Relaxed point defects in Er2CN3Br (Cmmm)

Each is one defect in a periodic cell, named by the atoms that it adds and removes. Nearby atoms may have rearranged, and its site needn't be the most stable one. Unless it was free, the lattice is the bulk crystal's, which may come from another functional.

One N vacancy (Br10C10Er20N29, charge +3), loosely relaxed in r2SCAN:
69
Lattice="9.1134 0 3.6808 -4.5567 6.4971 7.3616 -4.5567 -6.4971 7.3616" pbc="T T T"
Er -2.014 -0.001 3.659
Er 6.98 0.002 3.685
Er 1.863 -0.001 3.984
Er 4.549 -1.716 5.527
N -3.098 -0.003 5.549
N 5.915 -0.003 5.502
Er 4.553 1.712 5.527
Br -0.002 -1.663 5.555
N 3.127 0 5.592
Br -0.006 1.663 5.558
N 6.089 -2.264 7.34
N 6.091 2.265 7.34
N 1.544 -4.213 7.358
C 2.305 -3.238 7.358
N -2.933 -2.369 7.388
N 3.05 -2.271 7.376
Er -1.964 0.001 7.379
N 3.05 2.272 7.376
N -2.932 2.369 7.388
C 2.305 3.238 7.358
N 1.543 4.213 7.357
N -1.569 -4.422 7.508
C -2.263 -3.385 7.454
Er 2.03 -0.001 7.471
C -2.261 3.384 7.453
N -1.567 4.422 7.507
Br -4.57 -4.889 9.193
Br 4.476 -4.865 9.181
Er 0.139 -4.519 9.202
Er -4.523 -1.707 9.212
Er 4.618 -1.712 9.218
Br 0.049 -1.613 9.216
N -3.102 -0.003 9.219
N 3.221 -0.001 9.229
Br 0.048 1.611 9.217
Er -4.519 1.707 9.212
Er 4.621 1.707 9.217
Er 0.132 4.522 9.203
Br -4.568 4.888 9.191
Br 4.475 4.862 9.18
N -1.573 -4.403 10.89
N -1.572 4.403 10.89
N 1.558 -4.204 11.029
C -2.275 -3.373 10.965
N -6.075 -2.285 11.019
N -6.076 2.287 11.019
C -2.274 3.373 10.966
N 1.557 4.203 11.03
C 2.329 -3.238 11.056
N -2.957 -2.365 11.052
N 3.085 -2.28 11.061
Er -1.999 0.001 11.061
Er 2.056 -0.002 11.05
N 3.084 2.279 11.062
N -2.956 2.365 11.053
C 2.329 3.238 11.057
N -6.019 0.002 12.804
Er -4.607 -1.713 12.861
Br -0.025 -1.654 12.864
N -3.218 -0.005 12.866
N 3.197 0 12.861
Er -4.599 1.71 12.863
Br -0.025 1.653 12.862
Er -7.282 -0.002 14.422
Er 1.981 0 14.599
C 2.288 -3.259 14.699
Er -2.146 0.003 14.709
C 2.286 3.261 14.699
N -3.584 -0.005 16.557

One N vacancy (Br10C10Er20N29, charge -2, atomic moments summing to 0.7 μB), loosely relaxed in r2SCAN:
69
Lattice="9.1134 0 3.6808 -4.5567 6.4971 7.3616 -4.5567 -6.4971 7.3616" pbc="T T T"
Er -1.965 0 3.715
Er 2.171 -0.001 3.715
Er 6.978 0.001 3.699
Er 4.545 -1.636 5.464
N -3.143 0 5.535
Er 4.545 1.636 5.462
Br -0.013 -1.674 5.575
N 3.114 0 5.627
Br -0.016 1.675 5.578
N 5.961 0 5.652
N 1.555 -4.234 7.335
N 1.555 4.232 7.334
N -1.597 -4.272 7.446
C -2.311 -3.272 7.402
C 2.291 -3.251 7.358
N -3.02 -2.269 7.36
N 3.025 -2.267 7.385
N 6.114 -2.276 7.384
Er -2.01 -0.001 7.351
Er 1.984 0.001 7.411
N -3.021 2.268 7.36
N 3.025 2.265 7.387
N 6.114 2.275 7.384
C 2.29 3.249 7.359
C -2.312 3.271 7.401
N -1.597 4.269 7.445
Br -4.542 -4.857 9.209
Er 0.022 -4.869 9.224
Br 4.57 -4.84 9.176
Er -4.562 -1.69 9.206
Br 0.001 -1.671 9.217
Er 4.566 -1.693 9.188
N -3.154 0 9.181
N 3.16 0 9.224
Er -4.562 1.689 9.207
Br 0 1.67 9.22
Er 4.566 1.693 9.186
Br 4.57 4.839 9.176
Br -4.54 4.857 9.208
Er 0.024 4.867 9.224
N -1.605 -4.257 10.966
N 1.572 -4.23 11.029
C -2.32 -3.259 11.005
C 2.308 -3.251 11.039
C -6.822 -3.242 11.047
N -6.086 -2.256 11.029
N -3.028 -2.258 11.041
N 3.04 -2.264 11.044
Er -2.018 -0.001 11.015
Er 2.022 -0.001 11.045
N -6.086 2.254 11.029
N -3.03 2.256 11.04
N 3.04 2.261 11.044
C -6.822 3.24 11.047
C 2.309 3.249 11.041
C -2.32 3.257 11.006
N 1.573 4.229 11.032
N -1.605 4.255 10.968
N -5.992 0.001 12.822
N -3.182 0.001 12.805
Er -4.574 -1.668 12.926
Br 0.001 -1.668 12.85
N 3.147 0 12.876
Er -4.574 1.67 12.928
Br -0.001 1.668 12.852
Er -7.047 0 14.666
Er -2.042 -0.002 14.663
Er 1.986 -0.001 14.694
N -3.085 0 16.487

One Br vacancy (Br9C10Er20N30, charge +1), loosely relaxed in r2SCAN:
69
Lattice="9.1134 0 3.6808 -4.5567 6.4971 7.3616 -4.5567 -6.4971 7.3616" pbc="T T T"
Br 0.001 -1.109 1.839
N 3.129 0.008 1.828
Er 7.048 -0.032 3.622
C -2.274 -3.237 3.692
Er 2.074 -0.028 3.736
Er -2.065 -0.031 3.754
Br -0.002 1.632 5.295
Br 0.005 -1.663 5.531
Er 4.581 -1.71 5.548
N 5.986 0.009 5.53
Er 4.568 1.697 5.54
N -3.186 -0.011 5.584
N 3.186 -0.018 5.566
N -1.524 -4.241 7.337
N 1.544 -4.245 7.349
C 2.267 3.227 7.348
C 6.838 3.226 7.341
C -2.279 3.259 7.345
N -1.517 4.225 7.316
N 1.518 4.202 7.325
C -2.278 -3.271 7.378
C 2.292 -3.27 7.373
N -3.036 -2.304 7.417
N 3.039 -2.294 7.396
N 6.077 -2.272 7.402
Er -2.004 -0.01 7.387
Er 2.023 -0.025 7.391
N -3.037 2.295 7.374
N 3.015 2.253 7.373
N 6.086 2.254 7.382
Br -0.002 1.648 9.15
Er -0.013 -4.803 9.182
Er -4.552 -1.657 9.205
Br 0.004 -1.662 9.206
Er 4.536 -1.723 9.244
N -3.154 0.02 9.202
N 3.14 -0.014 9.235
Er -4.554 1.709 9.204
Er 4.533 1.703 9.22
Er -0.023 4.792 9.173
Br 4.559 4.836 9.188
Br 4.559 -4.866 9.427
N -1.527 -4.245 11.042
N 1.533 -4.245 11.042
C -2.276 -3.271 11.012
N -6.076 -2.303 10.984
N -3.028 -2.299 10.983
Er -1.992 -0.003 11.025
N -6.072 2.296 11.023
N -3.027 2.294 11.017
C -2.272 3.262 11.032
N -1.513 4.229 11.047
N 1.516 4.227 11.035
C 2.281 -3.271 11.071
N 3.032 -2.298 11.1
Er 1.987 -0.001 11.054
N 3.032 2.293 11.065
C 2.276 3.261 11.05
Er -4.529 -1.717 12.832
N -5.923 -0.01 12.819
N -3.133 -0.011 12.849
Br 0.004 -1.66 12.874
N 3.158 0.019 12.873
Er -4.53 1.701 12.856
Br 0.003 1.653 12.927
Er -7.04 -0.027 14.648
Er -2.015 -0.028 14.69
Er 2.013 -0.006 14.696
N -3.18 -0.017 16.517

One C vacancy (Br10C9Er20N30, charge -4), loosely relaxed in r2SCAN:
69
Lattice="9.1134 0 3.6808 -4.5567 6.4971 7.3616 -4.5567 -6.4971 7.3616" pbc="T T T"
N 3.12 -0.094 1.977
Er -1.979 0.028 3.634
Er 7.089 0.014 3.645
C -2.267 -3.242 3.675
Er 1.985 -0.03 3.73
N -3.122 0.095 5.385
Br 0.002 -1.659 5.536
N 3.153 0.005 5.549
N 5.961 -0.006 5.494
Br 0.023 1.656 5.478
Er 4.553 1.683 5.492
Er 4.558 -1.688 5.554
N 6.114 -2.257 7.339
N 3.04 2.262 7.333
N 6.046 2.283 7.275
C 2.274 3.224 7.348
N -1.172 -4.566 7.374
N 1.739 -4.281 7.389
C 2.385 -3.251 7.371
N 3.04 -2.207 7.352
N -3.383 -1.924 7.355
Er -2.145 -0.289 7.363
Er 2.029 -0.014 7.399
N -3.084 2.322 7.364
C -2.278 3.249 7.362
N -1.471 4.176 7.359
N 1.513 4.181 7.362
Er -0.082 -4.838 9.146
Er -4.481 -1.666 9.129
Br 4.514 4.837 9.15
Br 4.576 -4.859 9.218
Br -4.554 -4.842 9.184
Br -0.017 -1.65 9.191
N 3.166 0.064 9.208
Er -4.527 1.71 9.23
Er 4.591 1.724 9.182
Br -4.577 4.84 9.245
Er -0.037 4.772 9.228
Er 4.643 -1.666 9.256
N -3.126 0.085 9.329
Br 0.045 1.663 9.253
C -2.287 -3.254 11.048
C 2.173 -3.246 11.035
N -6.107 -2.292 10.994
N -3.018 -2.271 11.046
N 2.819 -2.216 11.017
Er 2.039 0.023 11.018
N -6.093 2.272 11.039
N 3.045 2.317 11.041
N 1.517 -4.29 11.053
N -1.555 -4.239 11.065
Er -2.017 0.022 11.096
N -3.005 2.293 11.092
C -2.248 3.25 11.113
C 2.283 3.274 11.057
N -1.489 4.215 11.131
N 1.517 4.235 11.072
N -5.985 -0.09 12.753
N 3.154 0.053 12.84
Er -4.584 -1.712 12.851
Br -0.023 -1.654 12.873
N -3.147 -0.057 12.926
Br 0.022 1.651 12.891
Er -4.633 1.662 12.961
C 2.25 -3.249 14.653
Er -2.036 -0.02 14.749
Er 2.015 -0.021 14.665
Er -6.961 0.29 14.719
N -3.164 -0.07 16.557

One interstitial N atom (Br10C10Er20N31, charge -3), relaxed in r2SCAN:
71
Lattice="9.1134 0 3.6808 -4.5567 6.4971 7.3616 -4.5567 -6.4971 7.3616" pbc="T T T"
N 3.056 -0.003 2.111
Er -1.999 -0.003 3.689
Er 1.932 -0.004 3.814
Er 7.231 -0.005 3.799
Er 4.572 -1.691 5.515
N -3.154 -0.002 5.507
Er 4.573 1.686 5.514
Br -0.027 -1.673 5.557
N 3.166 -0.004 5.587
N 5.977 -0.003 5.569
Br -0.027 1.669 5.559
N 1.586 -4.168 7.349
C 6.816 -3.23 7.332
Er -2.021 -0.003 7.33
C 6.816 3.224 7.333
N 1.585 4.162 7.348
N -1.587 -4.167 7.368
C -2.335 -3.206 7.36
C 2.334 -3.207 7.358
N -3.074 -2.224 7.35
N 3.073 -2.225 7.368
N 6.07 -2.25 7.376
Er 2.022 -0.002 7.39
N -3.075 2.217 7.352
N 3.074 2.22 7.366
N 6.07 2.243 7.376
C -2.335 3.2 7.36
C 2.334 3.201 7.357
N -1.587 4.16 7.368
N -3.169 -0.003 9.131
Er -0.001 -4.937 9.158
Br 4.56 -4.829 9.2
Er -4.573 -1.69 9.202
Br 0.024 -1.674 9.157
Er 4.559 -1.706 9.2
N 3.159 -0.001 9.211
Er -4.572 1.685 9.202
Br 0.024 1.67 9.158
Er 4.559 1.699 9.2
Br 4.56 4.821 9.2
Er -0.002 4.93 9.159
Br -4.56 -4.835 9.264
Br -4.558 4.826 9.261
Er -1.933 -0.002 10.906
C -2.275 -3.253 11.039
N -6.115 -2.304 10.972
N -3.032 -2.291 10.958
N 3.046 -2.252 11.022
Er 2.003 -0.003 11.027
N 3.046 2.244 11.024
N -6.113 2.299 10.971
N -3.03 2.283 10.957
C -2.275 3.247 11.039
N -1.519 -4.216 11.121
N 1.559 -4.2 11.111
C 2.3 -3.232 11.068
C 2.299 3.225 11.069
N -1.52 4.211 11.121
N 1.558 4.192 11.112
N -6.047 -0.003 12.593
N -3.056 -0.002 12.607
Br 0.006 -1.67 12.815
N 3.14 -0.005 12.828
Br 0.005 1.66 12.814
Er -4.553 -1.569 12.92
Er -4.552 1.561 12.918
Er 1.886 -0.004 14.605
Er -6.749 -0.001 14.711
N -4.556 -0.004 14.72
Er -2.363 -0.004 14.732
N -3.063 -0.005 16.851

One interstitial Er atom (Br10C10Er21N30, charge +3), relaxed in r2SCAN:
71
Lattice="9.1134 0 3.6808 -4.5567 6.4971 7.3616 -4.5567 -6.4971 7.3616" pbc="T T T"
N 3.227 0.029 1.837
C -2.306 -3.286 3.726
Er -1.995 0.009 3.69
Er 2.068 0.078 3.675
Er 7.176 0.064 3.683
C -2.267 3.206 3.693
Er 4.65 -1.675 5.526
Br -0.039 -1.642 5.522
N -3.205 -0.051 5.482
N 3.21 0.003 5.488
N 6.031 0.011 5.519
Br 0.034 1.634 5.535
Er 4.594 1.711 5.516
N -2.941 2.354 6.975
C -2.213 3.346 6.968
Er -2.026 -0.088 7.215
C 2.279 -3.247 7.328
N 3.047 -2.29 7.292
Er 2.024 -0.051 7.278
N 3.017 2.266 7.323
C 2.311 3.269 7.341
N -1.577 -4.185 7.393
N 1.511 -4.207 7.362
C -2.304 -3.202 7.433
N 6.111 -2.285 7.359
N 6.087 2.246 7.366
N -1.46 4.238 7.365
N 1.592 4.268 7.362
N -3.037 -2.208 7.471
Er 4.479 1.654 9.126
Br -4.54 -4.925 9.22
Br 4.589 -4.831 9.205
Er 0.037 -4.731 9.206
Er -4.63 -1.759 9.218
Er 4.512 -1.752 9.18
Br -0.037 -1.583 9.192
N 3.099 -0.067 9.177
N -3.04 0.558 9.204
Er -5.045 1.651 9.223
Br 0.277 1.744 9.187
Er -2.217 2.612 9.197
Br -4.387 4.678 9.21
Er 0.193 4.932 9.195
Br 4.542 4.865 9.206
N -3.015 -2.194 10.942
N -1.552 -4.169 11.026
C -2.281 -3.191 10.983
Er 1.948 -0.147 10.983
N 2.971 2.223 10.984
C 2.295 3.255 11.009
N -1.434 4.262 11.045
N 1.615 4.271 11.031
N 1.522 -4.219 11.052
C 2.288 -3.267 11.059
N -6.058 -2.325 11.061
N 3.062 -2.31 11.067
N -6.159 2.197 11.132
Er -1.983 -0.072 11.173
N -2.942 2.393 11.409
C -2.199 3.375 11.425
Br 0.032 1.609 12.841
Er -4.501 -1.711 12.882
Br -0.027 -1.692 12.877
N 3.062 -0.132 12.905
N -5.962 -0.05 12.924
N -3.153 0.001 12.907
Er -4.602 1.689 12.958
Er -1.95 0.057 14.72
Er 1.944 -0.122 14.839
Er -7.084 0.05 14.758
N -3.061 0.093 16.568

N in place of one Br atom (Br9C10Er20N31, charge -2), relaxed in r2SCAN:
70
Lattice="9.1134 0 3.6808 -4.5567 6.4971 7.3616 -4.5567 -6.4971 7.3616" pbc="T T T"
N -0.042 0.837 1.557
N 3.165 0.03 1.89
Er -1.856 0.091 3.495
Er 1.889 0.053 3.584
Er 7.341 0.231 3.875
N -3.08 0.019 5.447
Er 4.556 -1.662 5.476
N 3.115 0.021 5.476
N 5.941 0.034 5.512
Br 0.009 1.693 5.48
Er 4.518 1.708 5.497
Br -0.002 -1.635 5.569
C 2.286 -3.223 7.336
N 3.039 -2.252 7.318
N 6.107 -2.273 7.288
N -3.04 -2.244 7.338
Er -2.002 0.02 7.318
Er 2.027 0.01 7.33
N -2.999 2.236 7.339
N 6.09 2.302 7.31
N -1.531 -4.179 7.424
N 1.533 -4.192 7.357
C -2.292 -3.218 7.387
N 3.034 2.286 7.351
C -2.247 3.217 7.388
C 2.286 3.262 7.372
N -1.494 4.176 7.433
N 1.54 4.235 7.392
Br 4.556 -4.77 9.085
Er 4.627 -1.664 9.142
Er 0.041 -4.794 9.229
Er -4.556 -1.714 9.196
Br 0.028 -1.651 9.228
N -3.136 -0.026 9.193
N 3.195 0.005 9.17
Br 0.021 1.634 9.173
Er -4.547 1.673 9.206
Er 4.613 1.7 9.174
Er 0.037 4.852 9.236
Br 4.564 4.88 9.214
Br -4.526 4.512 9.296
N -1.551 -4.191 11.033
C -2.315 -3.231 11.035
N -6.073 -2.258 11.047
N -3.075 -2.266 11.048
N 3.075 -2.247 11.016
Er 2.05 0.017 11.026
N 3.038 2.239 11.013
C 2.279 3.214 11.035
N -1.542 4.202 11.038
N 1.535 -4.158 11.069
C 2.313 -3.208 11.05
Er -2.042 -0.007 11.074
N -6.11 2.246 11.066
N -3 2.224 11.085
C -2.27 3.216 11.06
N 1.518 4.17 11.053
Br 0.001 1.637 12.83
Er -4.639 -1.656 12.939
Br -0.017 -1.654 12.873
N -6.027 0.024 12.932
N -3.184 -0.004 12.917
N 3.148 -0.022 12.893
Er -4.609 1.681 12.916
C 2.289 -3.229 14.695
C 2.278 3.239 14.695
Er -2.012 0.014 14.77
Er 2.001 0.016 14.778
Er -7.356 0.215 14.981
N -3.114 0.043 16.581

N in place of one Br atom (Br9C10Er20N31, charge -1, atomic moments summing to 0.6 μB), loosely relaxed in r2SCAN:
70
Lattice="9.1134 0 3.6808 -4.5567 6.4971 7.3616 -4.5567 -6.4971 7.3616" pbc="T T T"
N 3.199 0.016 1.85
N 0.001 0.741 1.821
Er -1.894 0.064 3.537
Er 1.901 0.066 3.547
Er 7.228 0.065 3.802
Er 4.522 -1.671 5.489
Br -0.007 -1.634 5.541
N -3.104 0.019 5.474
N 3.102 0.022 5.478
N 5.925 0.019 5.507
Br 0.001 1.699 5.52
Er 4.511 1.705 5.495
N 3.027 -2.259 7.339
N 6.097 -2.264 7.31
Er -1.997 0.026 7.324
Er 2.016 0.015 7.331
N -3.005 2.266 7.337
N 6.105 2.288 7.301
N -1.54 -4.207 7.416
N 1.531 -4.208 7.369
C -2.291 -3.237 7.397
C 2.279 -3.233 7.353
N -3.04 -2.262 7.373
N 3.031 2.29 7.351
C -2.267 3.251 7.371
C 2.283 3.265 7.366
N -1.532 4.231 7.405
N 1.535 4.239 7.379
Er 0.049 -4.797 9.226
Br 4.565 -4.794 9.188
Er -4.551 -1.659 9.201
Er 4.611 -1.681 9.165
Br 0.022 -1.644 9.219
N -3.142 0.016 9.19
N 3.188 0.002 9.179
Er -4.552 1.712 9.2
Br 0.015 1.657 9.2
Er 4.597 1.708 9.171
Br -4.552 4.634 9.205
Er 0.043 4.831 9.229
Br 4.574 4.864 9.181
N -1.55 -4.199 11.004
C -2.309 -3.234 11.012
N -6.067 -2.262 11.025
N -3.065 -2.265 11.027
Er 2.035 0.02 11.018
N 3.033 2.259 11.013
C -2.281 3.241 11.044
C 2.29 3.241 11.037
N -1.542 4.22 11.019
N 1.557 -4.199 11.079
C 2.317 -3.233 11.07
N 3.073 -2.265 11.053
Er -2.03 0.018 11.058
N -6.099 2.269 11.06
N -3.023 2.26 11.069
N 1.55 4.219 11.062
Er -4.604 -1.668 12.913
Br -0.012 -1.642 12.862
N -6.007 0.019 12.925
N -3.172 0.005 12.902
N 3.149 0.015 12.887
Er -4.593 1.699 12.906
Br -0.008 1.655 12.872
C 2.299 -3.238 14.681
C 2.276 3.253 14.706
Er -2.005 0.012 14.756
Er 2.005 0.028 14.759
Er -7.21 0.067 14.868
N -3.096 0.026 16.601

N in place of one Er atom (Br10C10Er19N31, charge +2), relaxed in r2SCAN:
70
Lattice="9.1134 0 3.6808 -4.5567 6.4971 7.3616 -4.5567 -6.4971 7.3616" pbc="T T T"
N 2.85 -0.002 1.221
Er -1.983 -0.001 3.632
Er 1.907 0 3.702
Er 7.117 0 3.655
N 3.129 0 5.421
Er 4.574 -1.695 5.466
Br 0.08 -1.607 5.505
N -3.11 0 5.495
N 5.949 -0.001 5.495
Br 0.079 1.607 5.508
Er 4.574 1.695 5.465
N 1.615 -4.192 7.345
C 2.356 -3.206 7.332
N 3.08 -2.225 7.313
N 3.08 2.226 7.314
C 2.355 3.207 7.332
N 1.614 4.193 7.345
N -1.279 -3.908 7.359
C -2.192 -3.101 7.382
N 6.121 -2.35 7.352
N -3.07 -2.231 7.406
Er -2.059 0.001 7.396
Er 2.055 0 7.355
N -3.071 2.233 7.407
N 6.121 2.352 7.351
C -2.193 3.102 7.382
N -1.278 3.907 7.358
Br 4.417 -4.849 9.129
Er 0.1 -4.59 9.148
Er 0.099 4.592 9.147
Br 4.417 4.849 9.13
Er -4.616 -1.712 9.241
Er 4.597 -1.706 9.209
Br 0.045 -1.605 9.231
N 3.187 0.001 9.197
Br 0.042 1.607 9.233
Er -4.615 1.715 9.241
Er 4.597 1.708 9.209
Br -4.65 -4.818 9.271
N -3.222 0.002 9.27
Br -4.65 4.817 9.271
N -1.551 -4.333 10.85
N -1.554 4.334 10.85
N 1.532 -4.204 10.991
C -2.27 -3.335 10.962
C 2.282 -3.225 11.034
Er 2.003 0.001 11.002
C 2.281 3.226 11.033
C -2.272 3.336 10.962
N 1.532 4.206 10.99
C -6.85 -3.152 11.137
N -2.984 -2.347 11.097
N 3.017 -2.248 11.064
Er -2.102 0.002 11.085
N 3.016 2.25 11.061
N -2.986 2.348 11.097
C -6.85 3.154 11.139
N -6.137 -2.134 11.235
N -6.137 2.135 11.236
Er -4.484 -1.913 12.929
Br -0.057 -1.639 12.856
N -3.423 0 12.894
N 3.061 0.002 12.933
Br -0.057 1.64 12.855
Er -4.484 1.913 12.931
N -6.316 -0.001 13.586
Er 1.854 0.001 14.651
N -6.353 -0.001 14.763
Er -2.107 0 14.761
N -3.388 0 16.549

N in place of one Er atom (Br10C10Er19N31, charge -2), relaxed in r2SCAN:
70
Lattice="9.1134 0 3.6808 -4.5567 6.4971 7.3616 -4.5567 -6.4971 7.3616" pbc="T T T"
N 3.15 -0.048 1.822
Er -2.032 -0.007 3.72
Er 2.009 0.013 3.656
Er 7.091 0.011 3.697
Br 0.023 -1.675 5.465
Er 4.544 -1.727 5.519
N 5.962 -0.062 5.538
N 3.149 -0.034 5.509
Br 0.027 1.622 5.502
Er 4.575 1.652 5.51
N -3.174 -0.01 5.566
N -2.92 -2.327 7.164
N -1.478 -4.3 7.345
C -2.212 -3.303 7.263
N 3.019 -2.279 7.347
Er 1.985 -0.013 7.319
N 3.011 2.257 7.319
C -2.257 3.238 7.33
C 2.277 3.239 7.334
N -1.496 4.2 7.322
N 1.545 -4.24 7.371
C 2.281 -3.26 7.36
C 6.79 -3.257 7.359
N 6.045 -2.282 7.389
N 6.019 2.161 7.354
N -3.024 2.278 7.353
N 1.542 4.223 7.352
Er -2.208 -0.109 7.486
C 6.753 3.153 7.466
Br -0.085 -1.66 9.14
N 3.135 0.016 9.137
Br -4.564 -4.888 9.189
Br 4.554 -4.871 9.183
Er -0.017 -4.836 9.183
Er 4.528 -1.731 9.242
Br -0.081 1.62 9.156
Er 4.544 1.687 9.188
Er -4.57 1.909 9.16
Br -4.565 4.834 9.195
Er -0.001 4.78 9.172
Br 4.544 4.842 9.223
N -3.385 -0.048 9.289
N -4.66 -0.129 9.941
N 2.813 -2.297 10.763
C 2.163 -3.304 10.916
N -1.481 -4.323 11.014
Er -6.747 -0.15 10.957
Er 2.089 -0.057 11.011
N -6.124 2.275 11.002
N -3.005 2.272 11.027
N 3.008 2.322 10.971
C -2.26 3.246 11.031
C 2.243 3.276 10.988
N -1.516 4.222 11.026
N 1.479 4.238 11.021
N 1.481 -4.331 11.051
C -2.15 -3.286 11.132
Er -2.038 -0.049 11.103
N -6.205 -2.378 11.277
N -2.79 -2.27 11.271
N 3.387 0.01 12.639
Er -4.496 -1.727 12.824
Br 0.04 1.625 12.827
Er -4.536 1.678 12.849
Br 0.123 -1.653 12.908
N -5.9 -0.015 12.919
N -3.1 0.018 12.927
Er -7.09 0.014 14.697
Er -1.968 -0.004 14.761
N -3.149 -0.027 16.552

N in place of one Er atom (Br10C10Er19N31, charge -4), loosely relaxed in r2SCAN:
70
Lattice="9.1134 0 3.6808 -4.5567 6.4971 7.3616 -4.5567 -6.4971 7.3616" pbc="T T T"
N 3.247 0.002 2.32
Er -2.032 -0.001 3.576
Er 7.109 0.001 3.564
Er 1.906 0.002 3.789
N -3.197 0.002 5.408
N 5.945 0.002 5.448
Er 4.516 -1.668 5.464
Er 4.514 1.672 5.459
Br -0.026 -1.636 5.555
N 3.109 0 5.62
Br -0.027 1.637 5.553
N 1.627 -4.205 7.269
N -1.445 -3.896 7.336
C 2.334 -3.217 7.326
C -2.329 -3.082 7.34
N 6.056 -2.283 7.32
N -3.197 -2.188 7.342
Er -2.116 -0.001 7.291
N -3.196 2.188 7.342
N 6.057 2.284 7.319
C -2.327 3.081 7.338
C 2.335 3.216 7.326
N -1.442 3.894 7.332
N 1.627 4.204 7.269
C 6.796 -3.26 7.411
N 3.048 -2.216 7.381
Er 1.977 0.002 7.444
N 3.049 2.215 7.382
C 6.797 3.26 7.41
Er -0.137 -4.928 9.02
Er -0.139 4.93 9.017
N -3.244 -0.001 9.116
Br 4.51 -4.831 9.152
Er -4.644 -1.684 9.233
Er 4.514 -1.698 9.207
Br -0.003 -1.641 9.19
Br -0.005 1.642 9.191
Er -4.645 1.683 9.233
Er 4.514 1.701 9.205
Br 4.51 4.833 9.153
Br -4.649 -4.82 9.277
N 3.114 0.001 9.292
Br -4.645 4.82 9.276
Er -1.998 -0.001 10.884
N 1.483 -4.237 10.966
C 2.212 -3.255 11.023
C -2.338 -3.204 11.042
N -3.09 -2.236 10.952
N -3.089 2.237 10.952
C -2.337 3.205 11.041
C 2.211 3.257 11.022
N 1.482 4.239 10.965
N -1.589 -4.163 11.13
N 2.941 -2.264 11.077
N 2.94 2.266 11.076
N -1.589 4.165 11.128
N -6.131 -2.264 11.181
Er 1.96 0 11.169
N -6.131 2.265 11.183
Er -6.998 -0.001 11.43
N -2.996 0.004 12.69
Br -0.002 -1.666 12.837
Br -0.006 1.668 12.837
Er -4.499 -1.688 12.959
N 3.045 -0.002 13.014
Er -4.498 1.694 12.959
N -5.915 0.001 13.244
N -5.05 0.001 14.35
Er -2.061 -0.003 14.618
N -3.113 0 16.49

N in place of one Er atom (Br10C10Er19N31, charge +1, atomic moments summing to 0.8 μB), loosely relaxed in r2SCAN:
70
Lattice="9.1134 0 3.6808 -4.5567 6.4971 7.3616 -4.5567 -6.4971 7.3616" pbc="T T T"
N 2.98 0.003 1.236
Er -1.993 0 3.638
Er 1.928 0.001 3.597
Er 7.139 0 3.66
N 3.123 0.001 5.386
Er 4.56 -1.692 5.45
Br 0.073 -1.613 5.496
N -3.14 0.001 5.493
N 5.944 -0.001 5.498
Br 0.072 1.615 5.493
Er 4.562 1.693 5.451
N 1.606 -4.201 7.348
C 2.339 -3.211 7.327
N 3.063 -2.227 7.303
Er 2.043 0 7.322
N 3.063 2.228 7.303
C 2.338 3.212 7.327
N 1.605 4.201 7.348
N -1.284 -3.874 7.365
C -2.206 -3.082 7.383
N 6.112 -2.346 7.355
N -3.097 -2.223 7.403
Er -2.065 0.001 7.387
N -3.097 2.225 7.403
N 6.112 2.346 7.355
C -2.206 3.084 7.383
N -1.284 3.875 7.364
Br 4.447 -4.843 9.136
Er 0.063 -4.674 9.122
Er 0.062 4.674 9.123
Br 4.45 4.845 9.137
Er 4.576 -1.714 9.203
Br 0.037 -1.614 9.238
N 3.167 0.001 9.196
Br 0.037 1.616 9.235
Er 4.576 1.715 9.204
Br -4.655 -4.817 9.266
Er -4.617 -1.713 9.256
N -3.225 0.001 9.258
Er -4.616 1.714 9.256
Br -4.654 4.819 9.267
N -1.554 -4.315 10.853
N -1.553 4.316 10.852
N 1.523 -4.209 10.986
C -2.279 -3.32 10.962
C 2.268 -3.229 11.031
Er 1.995 0 11.026
C 2.267 3.229 11.031
C -2.278 3.321 10.962
N 1.522 4.209 10.985
C -6.849 -3.163 11.142
N -2.998 -2.336 11.09
N 3.003 -2.25 11.066
Er -2.071 0.001 11.065
N -2.997 2.337 11.09
N 3.003 2.25 11.066
C -6.849 3.163 11.143
N -6.13 -2.153 11.24
N -6.13 2.153 11.24
Br -0.033 -1.643 12.867
N -3.308 0.001 12.882
Br -0.034 1.643 12.864
Er -4.513 -1.829 12.965
N 3.059 0.002 12.968
Er -4.513 1.828 12.965
N -6.103 0.004 13.605
N -6.561 -0.006 14.772
Er -2.055 0 14.752
Er 1.903 0 14.757
N -3.288 -0.001 16.559
